Relaxed structures from a DFT study of Mn on Si's site in SiC (F-43m)

They can include metastable forms and reference structures, such as a clean host or a free molecule. Learned potentials proposed many of the starting structures, and made any amorphous part.

A periodic cell (C128MnSi127, charge +1, net moment 2 μB), relaxed in DD-r2SCAN (15.3% exact exchange):
256
Lattice="-8.6886 8.6886 8.6886 8.6886 -8.6886 8.6886 8.6886 8.6886 -8.6886" pbc="T T T"
C 7.601 7.603 -7.602
Si 8.686 6.519 -6.515
Si 6.515 8.689 -6.516
C 7.6 5.432 -5.428
C 5.428 7.603 -5.429
Si 4.34 4.347 -4.341
Si 8.683 4.347 -4.341
Si 6.514 6.519 -4.342
Si 10.857 6.516 -4.346
Si 4.346 8.693 -4.347
C 3.255 3.26 -3.256
C 7.6 3.26 -3.256
C 5.427 5.432 -3.256
C 9.773 5.43 -3.258
C 3.256 7.603 -3.257
C 7.601 7.603 -3.257
C 5.431 9.776 -3.259
C 3.259 11.949 -3.26
Si 4.341 2.173 -2.169
Si 8.686 2.173 -2.169
Si 2.169 4.342 -2.17
Si 6.514 4.346 -2.169
Si 10.857 4.342 -2.172
Si 4.345 6.518 -2.17
Si 8.687 6.517 -2.171
Si 2.185 8.712 -2.186
Si 6.517 8.69 -2.172
Si 4.352 10.867 -2.177
Si 2.177 13.042 -2.177
C 3.257 1.086 -1.085
C 7.601 1.086 -1.085
C 11.945 1.086 -1.086
C 1.084 3.258 -1.085
C 5.428 3.259 -1.085
C 9.773 3.258 -1.086
C 14.116 3.256 -1.087
C 3.256 5.432 -1.085
C 7.601 5.431 -1.085
C 11.944 5.429 -1.087
C 1.101 7.586 -1.102
C 5.429 7.603 -1.085
C 3.263 9.778 -1.089
C 1.088 11.953 -1.089
Si -0.001 0 0.001
Si 4.343 0 0.001
Si 8.687 0 0.001
Si 13.032 0 0.001
Si 2.171 2.17 0.001
Si 6.515 2.172 0.001
Si 10.859 2.172 0
Si 15.203 2.17 0
Si -0.001 4.338 0.001
Si 4.346 4.341 0.005
Si 8.687 4.344 0.001
Si 13.029 4.341 -0.004
Si 2.185 6.503 0.024
Si 6.517 6.516 0.001
Si 10.857 6.516 0
Mn -0.001 8.689 0
Si 4.35 8.689 0.001
Si 2.185 10.875 -0.023
Si -0.001 13.04 0.001
C 3.257 -1.086 1.086
C 7.601 -1.086 1.087
C 11.945 -1.086 1.087
C 1.085 1.086 1.087
C 5.43 1.086 1.087
C 9.774 1.086 1.087
C 14.118 1.086 1.086
C -1.087 3.258 1.086
C 3.259 3.256 1.088
C 7.602 3.258 1.087
C 11.946 3.259 1.086
C 1.088 5.424 1.09
C 5.431 5.429 1.088
C 9.773 5.431 1.086
C -1.104 7.586 1.103
C 3.263 7.6 1.09
C 7.601 7.602 1.087
C 1.101 9.791 1.103
C 5.429 9.774 1.086
C 3.256 11.946 1.086
C -1.09 11.953 1.09
C 1.084 14.119 1.086
Si 13.03 -2.17 2.174
Si 2.171 -0.001 2.172
Si 6.515 -0.001 2.171
Si 10.86 0.001 2.171
Si 0 2.17 2.173
Si 4.345 2.17 2.174
Si 8.688 2.173 2.171
Si 13.034 2.173 2.17
Si -2.172 4.342 2.171
Si 2.177 4.335 2.179
Si 6.518 4.342 2.174
Si 10.86 4.346 2.17
Si 0.022 6.503 2.187
Si 4.352 6.511 2.179
Si 8.688 6.517 2.172
Si -2.187 8.712 2.187
Si 2.185 8.665 2.187
Si 6.517 8.688 2.173
Si -0.024 10.875 2.187
Si 4.345 10.859 2.171
Si -2.179 13.042 2.179
Si 2.169 13.035 2.171
C 11.944 -3.256 3.261
C 1.084 -1.086 3.258
C 5.428 -1.087 3.257
C 9.773 -1.086 3.259
C -1.087 1.086 3.258
C 3.258 1.086 3.26
C 7.602 1.086 3.259
C 11.947 1.087 3.257
C -3.258 3.26 3.257
C 1.086 3.256 3.26
C 5.431 3.257 3.261
C 9.775 3.26 3.257
C -1.087 5.432 3.258
C 3.259 5.428 3.261
C 7.602 5.43 3.26
C -3.258 7.603 3.258
C 1.088 7.6 3.265
C 5.431 7.602 3.26
C -1.09 9.778 3.265
C 3.256 9.774 3.258
C -3.261 11.949 3.261
C 1.084 11.946 3.258
C 5.427 11.945 3.257
C 3.255 14.117 3.257
Si 6.509 -2.178 4.336
Si 10.858 -2.17 4.343
Si -0.001 0 4.345
Si 4.34 -0.004 4.342
Si 8.687 0 4.338
Si -2.171 2.173 4.343
Si 2.172 2.17 4.347
Si 6.517 2.171 4.343
Si 10.865 2.178 4.336
Si -4.343 4.347 4.342
Si 0.003 4.341 4.348
Si 4.346 4.342 4.348
Si 8.692 4.347 4.342
Si -2.172 6.518 4.347
Si 6.518 6.516 4.347
Si -4.349 8.693 4.348
Si 4.346 8.684 4.348
Si 2.169 10.859 4.347
Si 6.514 10.858 4.343
Si 4.34 13.03 4.342
Si 2.177 6.511 4.354
Si -0.001 8.689 4.352
Si -2.179 10.867 4.354
C 5.427 -3.26 5.429
C 9.773 -3.257 5.432
C 3.255 -1.087 5.429
C 7.598 -1.089 5.425
C 1.085 1.086 5.431
C 5.43 1.086 5.432
C 9.776 1.089 5.425
C -1.087 3.259 5.43
C 3.259 3.257 5.433
C 7.602 3.257 5.432
C -3.258 5.432 5.429
C 1.086 5.429 5.433
C 5.431 5.429 5.433
C 9.774 5.432 5.429
C -5.431 7.603 5.43
C -1.087 7.603 5.431
C 3.259 7.602 5.433
C 7.602 7.603 5.431
C -3.261 9.776 5.433
C 1.084 9.774 5.431
C 5.428 9.774 5.43
C 3.255 11.945 5.429
Si 6.509 -4.353 6.511
Si 4.334 -2.178 6.511
Si 8.664 -2.186 6.503
Si 2.169 -0.001 6.517
Si 6.501 -0.023 6.503
Si 0 2.172 6.517
Si 4.341 2.171 6.519
Si 8.711 2.186 6.503
Si -2.171 4.346 6.516
Si 2.172 4.342 6.519
Si 6.517 4.346 6.519
Si -4.343 6.519 6.516
Si 0 6.516 6.519
Si 4.345 6.516 6.52
Si 8.688 6.519 6.517
Si -6.518 8.689 6.517
Si -2.174 8.69 6.519
Si 2.171 8.688 6.519
Si 6.515 8.688 6.517
Si 4.341 10.858 6.516
C 7.601 -7.602 7.603
C 7.598 -3.264 7.6
C 1.085 -1.086 7.603
C 5.423 -1.089 7.6
C -1.087 1.086 7.603
C 3.257 1.086 7.603
C 7.585 1.102 7.587
C -3.257 3.26 7.602
C 1.085 3.258 7.604
C 5.43 3.257 7.604
C -5.43 5.432 7.602
C -1.087 5.431 7.603
C 3.258 5.43 7.604
C 7.602 5.43 7.604
C -7.603 7.603 7.603
C -3.259 7.603 7.603
C 1.085 7.602 7.603
C 5.43 7.603 7.604
Si 6.501 -2.186 8.666
Si -0.001 0 8.689
Si 4.336 0 8.689
Si -2.171 2.173 8.688
Si 2.169 2.173 8.69
Si 6.501 2.186 8.712
Si -4.342 4.347 8.685
Si -0.001 4.344 8.689
Si 4.34 4.347 8.693
Si -6.517 6.519 8.688
Si -2.173 6.517 8.688
Si 2.171 6.517 8.69
Si 6.515 6.519 8.69
C 5.43 -3.257 9.775
C 3.257 -1.086 9.775
C 1.085 1.086 9.775
C 5.423 1.089 9.778
C -1.087 3.258 9.775
C 3.255 3.26 9.776
C -3.26 5.43 9.775
C 1.084 5.431 9.775
C 5.428 5.432 9.776
Si 4.341 -2.17 10.86
Si 2.169 0.001 10.862
Si -0.002 2.172 10.861
Si 4.334 2.178 10.867
Si -2.174 4.342 10.859
Si 2.168 4.346 10.862
Si -4.348 6.516 10.859
Si -0.002 6.516 10.859
C 3.259 -3.256 11.946
C 1.085 -1.086 11.947
C -1.087 1.086 11.947
C 3.255 1.087 11.949
C 1.084 3.259 11.948
C -1.088 5.429 11.945
Si 2.172 -2.17 13.031
Si -0.001 0 13.033
Si 2.168 2.173 13.035
Si -0.005 4.341 13.03
C 1.084 1.086 14.12
C -1.088 3.256 14.118
Si -0.002 2.17 15.205

A periodic cell (C128MnSi127, net moment 3 μB), relaxed in DD-r2SCAN (15.3% exact exchange):
256
Lattice="-8.6886 8.6886 8.6886 8.6886 -8.6886 8.6886 8.6886 8.6886 -8.6886" pbc="T T T"
Si 6.525 8.691 -6.525
C 5.435 7.6 -5.436
C 9.77 7.597 -5.437
Si 4.344 4.344 -4.345
Si 6.52 6.512 -4.347
Si 10.859 6.514 -4.347
Si 4.348 8.689 -4.349
C 3.257 3.262 -3.257
C 7.602 3.252 -3.253
C 11.948 3.258 -3.256
C 5.431 5.431 -3.259
C 9.774 5.428 -3.259
C 3.262 7.604 -3.262
C 7.604 7.602 -3.263
C 5.434 9.774 -3.262
C 3.26 11.942 -3.26
Si 4.341 2.174 -2.171
Si 8.688 2.169 -2.168
Si 13.035 2.176 -2.168
Si 6.517 4.344 -2.172
Si 10.861 4.345 -2.171
Si 2.176 4.359 -2.176
Si 4.348 6.52 -2.174
Si 8.688 6.516 -2.174
Si 2.174 8.689 -2.174
Si 6.519 8.689 -2.175
Si 4.347 10.858 -2.174
Si 2.173 13.025 -2.173
C 3.251 1.091 -1.082
C 7.601 1.085 -1.084
C 11.951 1.086 -1.084
C 1.09 3.284 -1.09
C 5.429 3.26 -1.086
C 9.775 3.258 -1.085
C 3.263 5.439 -1.088
C 7.603 5.431 -1.087
C 1.087 7.605 -1.087
C 5.434 7.604 -1.087
C 9.772 7.603 -1.087
C 3.261 9.772 -1.087
C 1.087 11.938 -1.087
C 3.268 14.101 -1.085
C 1.112 16.205 -1.112
Mn 0 0 0
Si 4.337 0 0
Si 8.688 0 0
Si 13.039 0 0
Si 2.175 2.203 -0.007
Si 6.514 2.172 0
Si 10.863 2.172 0.001
Si 8.688 4.344 0
Si 0 4.359 0
Si 4.35 4.354 -0.001
Si 2.174 6.521 0
Si 6.52 6.519 0
Si 0 8.689 0
Si 4.348 8.689 0
Si 2.174 10.856 0
Si 0 13.018 0
Si 4.35 13.023 0.002
Si 2.175 15.174 0.008
C 7.601 -1.085 1.084
C 11.951 -1.086 1.085
C 5.425 1.086 1.084
C 9.776 1.085 1.084
C 14.126 1.091 1.083
C 1.112 1.172 1.113
C -1.091 3.284 1.091
C 3.268 3.276 1.085
C 7.601 3.258 1.085
C 11.947 3.26 1.086
C 1.087 5.439 1.088
C 5.435 5.436 1.087
C 9.773 5.431 1.087
C -1.088 7.605 1.088
C 3.261 7.605 1.088
C 7.604 7.603 1.088
C 1.087 9.772 1.088
C 5.434 9.773 1.088
C -1.088 11.938 1.088
C 3.263 11.938 1.088
C 1.09 14.093 1.091
C -1.113 16.205 1.113
Si 8.688 -2.169 2.169
Si 2.162 -0.003 2.163
Si 6.513 0 2.169
Si 10.863 0 2.169
Si -0.008 2.203 2.176
Si 4.341 2.176 2.168
Si 8.688 2.169 2.169
Si 13.035 2.174 2.171
Si 6.516 4.345 2.172
Si 10.86 4.344 2.173
Si -2.177 4.359 2.177
Si 2.173 4.352 2.174
Si -0.001 6.521 2.175
Si 4.347 6.519 2.174
Si 8.688 6.516 2.175
Si -2.175 8.689 2.175
Si 2.174 8.688 2.175
Si 6.519 8.688 2.175
Si 0 10.856 2.175
Si 4.348 10.857 2.175
Si -2.174 13.025 2.174
Si 2.176 13.018 2.177
Si 0.007 15.174 2.176
C 7.602 -3.252 3.254
C 11.948 -3.258 3.257
C 5.426 -1.086 3.255
C 9.776 -1.084 3.254
C -1.083 1.091 3.251
C 3.252 1.089 3.253
C 7.6 1.084 3.254
C 11.95 1.086 3.255
C -3.258 3.262 3.258
C 1.084 3.276 3.268
C 5.428 3.258 3.257
C 9.774 3.252 3.254
C -1.088 5.439 3.263
C 3.26 5.435 3.261
C 7.602 5.428 3.259
C -3.263 7.604 3.263
C 1.087 7.605 3.262
C 5.434 7.603 3.262
C 9.772 7.602 3.263
C -1.088 9.772 3.262
C 3.262 9.773 3.263
C -3.261 11.942 3.261
C 1.087 11.938 3.263
C -1.085 14.101 3.268
C 3.257 14.115 3.258
Si 4.344 -4.345 4.345
Si 8.69 -4.334 4.338
Si 6.514 -2.169 4.341
Si 10.863 -2.168 4.34
Si 0 0 4.338
Si 4.339 -0.001 4.34
Si 8.688 0 4.341
Si -2.171 2.174 4.342
Si 2.167 2.176 4.342
Si 6.513 2.168 4.34
Si 10.862 2.169 4.341
Si -4.345 4.344 4.345
Si 4.343 4.344 4.344
Si 8.687 4.334 4.338
Si -2.175 6.52 4.349
Si 2.173 6.519 4.348
Si 6.517 6.514 4.347
Si 10.856 6.512 4.347
Si -4.349 8.689 4.349
Si 0 8.689 4.349
Si 4.348 8.688 4.349
Si -2.174 10.858 4.348
Si 2.174 10.857 4.349
Si -0.002 4.354 4.351
Si 0.001 13.023 4.351
C 7.603 -5.413 5.421
C 5.428 -3.254 5.428
C 9.776 -3.25 5.426
C 3.254 -1.086 5.427
C 7.601 -1.084 5.427
C 1.084 1.086 5.426
C 5.426 1.084 5.426
C 9.775 1.084 5.427
C 7.6 3.249 5.426
C -1.087 3.26 5.43
C 3.256 3.258 5.429
C -3.26 5.431 5.432
C 1.086 5.436 5.435
C 5.431 5.427 5.431
C 9.773 5.413 5.421
C -5.436 7.6 5.436
C -1.088 7.604 5.435
C 3.261 7.603 5.434
C 7.606 7.597 5.438
C -3.262 9.774 5.434
C 1.087 9.773 5.435
C 5.435 9.777 5.436
Si 8.696 -6.486 6.513
Si 6.515 -4.336 6.515
Si 4.341 -2.169 6.515
Si 8.688 -2.167 6.514
Si 2.168 0 6.514
Si 6.513 0 6.514
Si -0.001 2.172 6.514
Si 4.339 2.168 6.514
Si 8.688 2.167 6.514
Si -2.173 4.344 6.517
Si 2.171 4.345 6.516
Si 6.512 4.33 6.512
Si -4.347 6.512 6.521
Si -0.001 6.519 6.52
Si 4.347 6.514 6.518
Si 8.681 6.486 6.513
Si -6.526 8.691 6.526
Si -2.176 8.689 6.52
Si 2.175 8.688 6.52
Si 6.525 8.686 6.526
C 7.576 -7.517 7.576
C 5.42 -5.413 7.604
C 3.253 -3.252 7.602
C 7.6 -3.25 7.601
C 5.427 -1.084 7.601
C -1.084 1.085 7.601
C 3.253 1.084 7.601
C 7.601 1.084 7.601
C 5.425 3.249 7.601
C -3.254 3.252 7.602
C 1.085 3.258 7.602
C -1.088 5.431 7.604
C 3.258 5.428 7.603
C 7.597 5.404 7.598
C -3.263 7.602 7.605
C 1.087 7.603 7.605
C 5.437 7.597 7.607
Si 6.513 -6.486 8.696
Si 4.338 -4.334 8.69
Si 2.168 -2.169 8.689
Si 6.513 -2.167 8.689
Si 0 0 8.689
Si 4.34 0 8.689
Si -2.169 2.169 8.689
Si 2.168 2.169 8.688
Si 6.513 2.167 8.689
Si 0 4.344 8.689
Si 4.338 4.334 8.687
Si -2.175 6.516 8.689
Si 2.174 6.516 8.689
Si 6.513 6.486 8.681
C 5.425 -3.25 9.777
C 3.253 -1.084 9.777
C 1.083 1.085 9.776
C 5.427 1.084 9.776
C -1.086 3.258 9.776
C 3.253 3.252 9.775
C -3.259 5.428 9.775
C 1.087 5.431 9.774
C 5.42 5.413 9.774
C -5.438 7.597 9.771
Si 4.339 -2.168 10.864
Si 2.168 0 10.864
Si 0 2.172 10.863
Si 4.341 2.169 10.863
Si -2.172 4.345 10.861
Si 2.172 4.344 10.86
Si -4.348 6.514 10.86
Si 4.346 6.512 10.857
C 3.256 -3.258 11.948
C -3.257 3.258 11.948
C 1.086 3.26 11.948
C -1.085 1.086 11.952
C 3.254 1.086 11.951
Si 0 0 13.04
Si -2.168 2.176 13.036
Si 2.17 2.174 13.036
C 1.082 1.091 14.126

A periodic cell (C128MnSi127, charge -1, net moment 4 μB), relaxed in DD-r2SCAN (15.3% exact exchange):
256
Lattice="-8.6886 8.6886 8.6886 8.6886 -8.6886 8.6886 8.6886 8.6886 -8.6886" pbc="T T T"
Si 8.687 8.688 -8.688
Si 8.687 6.516 -6.515
Si 6.515 8.689 -6.516
C 7.602 5.434 -5.428
C 5.43 7.603 -5.429
C 7.6 9.774 -5.43
C 5.429 11.943 -5.428
Si 4.346 4.347 -4.343
Si 8.686 4.347 -4.337
Si 6.516 6.517 -4.341
Si 4.344 8.688 -4.344
Si 8.687 8.689 -4.344
Si 6.515 10.86 -4.341
Si 4.345 13.03 -4.337
C 3.26 3.259 -3.257
C 11.945 3.258 -3.258
C 5.428 5.436 -3.252
C 9.776 5.435 -3.254
C 3.259 7.604 -3.26
C 7.602 7.604 -3.254
C 5.428 9.773 -3.254
C 3.255 11.942 -3.254
C 7.599 3.286 -3.23
Si 4.346 2.173 -2.169
Si 8.686 2.179 -2.169
Si 2.172 4.342 -2.173
Si 10.861 4.346 -2.17
Si 6.516 4.358 -2.158
Si 4.341 6.519 -2.17
Si 8.691 6.52 -2.166
Si 6.515 8.689 -2.168
Si 4.34 10.858 -2.166
Si 2.17 13.031 -2.17
C 3.257 1.087 -1.082
C 7.602 1.088 -1.082
C 11.947 1.085 -1.083
C 5.428 3.263 -1.08
C 9.776 3.262 -1.081
C 14.117 3.252 -1.091
C 3.256 5.431 -1.085
C 7.602 5.442 -1.074
C 5.427 7.605 -1.081
C 3.251 9.774 -1.083
C 5.429 11.935 -1.074
C 3.255 14.116 -1.081
Si 4.344 0 0
Si 8.687 0 0
Si 13.033 0 0.001
Si 2.172 2.171 0
Si 6.516 2.175 0.001
Si 10.86 2.172 0.001
Si 4.341 4.346 0.003
Si 8.691 4.35 0.004
Si 13.034 4.341 0
Si 2.163 6.515 -0.001
Si 6.515 6.523 0.007
Si 4.336 8.688 0.004
Si 2.157 10.856 0.005
Si 6.515 10.855 0.007
Si 4.34 13.027 0.004
Si 2.17 15.205 0.001
C 3.258 -1.086 1.087
C 7.6 -1.086 1.087
C 11.946 -1.085 1.087
C 16.289 -1.085 1.086
C 1.084 1.085 1.087
C 5.43 1.086 1.087
C 9.773 1.086 1.087
C 14.119 1.085 1.086
C 3.259 3.256 1.088
C 7.602 3.262 1.088
C 11.946 3.255 1.086
C 1.09 5.418 1.085
C 5.427 5.434 1.089
C 9.78 5.433 1.088
C 3.248 7.604 1.088
C 7.604 7.606 1.09
C 1.065 9.773 1.088
C 5.426 9.771 1.09
C 3.251 11.944 1.088
C 1.085 14.122 1.086
Si 4.344 -2.172 2.173
Si 8.687 -2.172 2.172
Si 13.033 -2.172 2.172
Si 2.171 0 2.173
Si 6.515 0 2.173
Si 10.86 0 2.173
Si -0.002 2.172 2.172
Si 4.344 2.172 2.172
Si 8.687 2.172 2.173
Si 13.033 2.172 2.173
Si -2.173 4.343 2.173
Si 2.17 4.342 2.171
Si 6.515 4.348 2.173
Si 10.861 4.342 2.174
Si -0.021 6.509 2.161
Si 4.336 6.52 2.172
Si 8.695 6.52 2.173
Mn -2.173 8.689 2.173
Si 2.15 8.689 2.173
Si 6.515 8.689 2.173
Si -0.021 10.868 2.185
Si 4.336 10.857 2.173
Si -2.173 13.034 2.173
Si 2.17 13.036 2.174
C 3.259 -3.256 3.257
C 11.946 -3.255 3.259
C 1.084 -1.085 3.258
C 5.43 -1.086 3.258
C 9.773 -1.086 3.258
C 3.258 1.086 3.258
C 7.6 1.086 3.258
C 11.946 1.085 3.258
C 1.085 3.255 3.259
C 5.428 3.262 3.257
C 9.772 3.256 3.257
C -1.089 5.417 3.265
C 3.251 5.433 3.258
C 7.604 5.434 3.256
C 11.94 5.417 3.26
C 1.065 7.604 3.257
C 5.426 7.606 3.255
C 3.248 9.773 3.257
C 5.427 11.943 3.256
C -3.258 11.96 3.265
C 1.091 11.96 3.26
C -3.297 7.51 3.351
C -1.05 9.867 3.351
Si 2.172 -2.171 4.345
Si 6.516 -2.175 4.344
Si 10.86 -2.172 4.344
Si 4.344 0 4.345
Si 8.687 0 4.345
Si 2.17 2.172 4.344
Si 6.515 2.175 4.344
Si 10.859 2.171 4.345
Si -0.004 4.341 4.345
Si 4.34 4.35 4.342
Si 8.689 4.346 4.343
Si 2.157 6.521 4.34
Si 6.515 6.523 4.339
Si 4.336 8.689 4.341
Si 2.164 10.862 4.346
Si 6.515 10.855 4.339
Si 4.341 13.031 4.343
Si -2.178 6.496 4.365
Si -4.326 8.676 4.352
Si -0.021 8.701 4.352
Si -2.168 10.881 4.365
C 5.428 -3.263 5.425
C 9.776 -3.262 5.426
C 3.257 -1.086 5.427
C 7.602 -1.088 5.427
C 1.083 1.085 5.428
C 5.429 1.088 5.427
C 9.774 1.086 5.427
C -1.086 3.252 5.436
C 3.255 3.262 5.426
C 7.602 3.263 5.425
C 1.082 5.429 5.432
C 5.429 5.442 5.419
C 9.775 5.43 5.431
C -5.437 7.601 5.444
C -1.089 7.596 5.444
C 3.251 7.604 5.428
C 7.604 7.605 5.427
C -3.258 9.781 5.444
C 1.091 9.776 5.444
C 5.427 9.772 5.427
C -3.256 5.402 5.459
Si 6.516 -4.358 6.503
Si 4.346 -2.173 6.514
Si 8.686 -2.179 6.514
Si 2.172 0.002 6.514
Si 6.515 0 6.516
Si 10.858 -0.002 6.514
Si 0.001 2.17 6.519
Si 4.345 2.179 6.514
Si 8.685 2.173 6.514
Si -2.174 4.331 6.53
Si 2.17 4.346 6.515
Si 6.515 4.358 6.503
Si -4.344 6.51 6.52
Si -0.004 6.516 6.52
Si 4.34 6.52 6.511
Si 8.689 6.519 6.515
Si -6.516 8.687 6.52
Si -2.173 8.689 6.518
Si 2.17 8.69 6.52
Si 6.515 8.689 6.513
Si 4.341 10.859 6.515
C 9.776 -5.435 7.6
C 3.26 -3.259 7.602
C 7.599 -3.286 7.575
C 1.091 -1.085 7.606
C 5.431 -1.092 7.59
C 9.779 -1.087 7.59
C -1.085 1.084 7.607
C 3.251 1.087 7.59
C 7.6 1.092 7.59
C 1.086 3.258 7.603
C 5.432 3.286 7.575
C 9.77 3.259 7.602
C -1.086 5.425 7.609
C 3.255 5.435 7.6
C 7.602 5.436 7.598
C -7.605 7.604 7.606
C -3.26 7.6 7.607
C 1.085 7.602 7.606
C 5.428 7.604 7.6
Si 6.516 -6.517 8.686
Si 8.686 -4.347 8.682
Si 2.185 -2.167 8.694
Si 6.52 -2.192 8.669
Si 0.006 0 8.692
Si 4.363 0.012 8.682
Si 8.668 -0.012 8.682
Si 2.179 2.173 8.688
Si 6.511 2.192 8.669
Si 0.001 4.343 8.691
Si 4.345 4.347 8.682
Si 8.685 4.347 8.689
Si -2.174 6.514 8.69
Si 2.17 6.517 8.689
Si 6.515 6.517 8.686
C 7.638 -1.178 9.683
C 5.392 1.178 9.682
C 7.602 -5.434 9.773
C 5.431 -3.271 9.769
C 3.277 -1.085 9.777
C 1.094 1.085 9.776
C -1.085 3.254 9.778
C 3.252 3.271 9.774
C 7.6 3.271 9.769
C -3.26 5.427 9.776
C 1.083 5.433 9.776
C 5.429 5.434 9.773
Si 4.363 2.18 10.849
Si 4.363 -2.18 10.874
Si 2.192 0 10.861
Si 0.006 2.169 10.861
Si -2.173 4.34 10.861
Si 2.172 4.347 10.859
C 1.094 -1.085 11.946
C -1.084 1.083 11.944
C 3.277 1.085 11.946
C 1.091 3.255 11.946
C -1.086 5.427 11.946
Si 2.179 -2.173 13.035
Si 0.006 0 13.03
Si 2.185 2.167 13.028
Si 0.002 4.339 13.03
C 1.091 1.085 14.116
C -1.086 3.247 14.108
Si 0.002 2.169 15.2
C -1.086 1.085 16.288
